Relaxed crystal structures

Na3SrMnN3 (R-3), relaxed in r2SCAN:
{"group": "R-3", "cell": {"a": 6.239, "c": 21.146}, "sites": [["Na", "18f", 0.0249, 0.4003, 0.3747], ["Sr", "6c", 0, 0, 0.161], ["Mn", "6c", 0, 0, 0.4406], ["N", "18f", 0.0121, 0.2845, 0.5775]]}

Na3CaMnN3 (C2/m), relaxed in r2SCAN:
{"group": "C2/m", "cell": {"a": 5.807, "b": 10.034, "c": 9.483, "beta": 90.84}, "sites": [["Na", "4i", 0.1166, 0, 0.6922], ["Na", "8j", 0.1849, 0.313, 0.6918], ["Ca", "4g", 0, 0.1639, 0], ["Mn", "4i", 0.4964, 0, 0.8772], ["N", "4i", 0.2119, 0, 0.1576], ["N", "8j", 0.1435, 0.3556, 0.1566]]}

Na3SrMnN3 (P-31m), relaxed in r2SCAN:
{"group": "P-31m", "cell": {"a": 5.944, "c": 9.577}, "sites": [["Na", "6k", 0.3753, 0, 0.3111], ["Sr", "2c", "1/3", "2/3", 0], ["Mn", "2e", 0, 0, 0.1259], ["N", "6k", 0.2794, 0, 0.8355]]}

Li3BaMnN3 (R-3), relaxed in r2SCAN:
{"group": "R-3", "cell": {"a": 5.95, "c": 19.782}, "sites": [["Li", "18f", 0.0288, 0.3948, 0.3675], ["Ba", "6c", 0, 0, 0.1607], ["Mn", "6c", 0, 0, 0.4288], ["N", "18f", 0.0063, 0.2882, 0.5946]]}

Li3MgMnN3 (R-3), relaxed in r2SCAN:
{"group": "R-3", "cell": {"a": 5.54, "c": 17.729}, "sites": [["Li", "18f", 0.025, 0.3934, 0.3733], ["Mg", "6c", 0, 0, 0.1581], ["Mn", "6c", 0, 0, 0.4386], ["N", "18f", 0.0108, 0.3136, 0.5821]]}
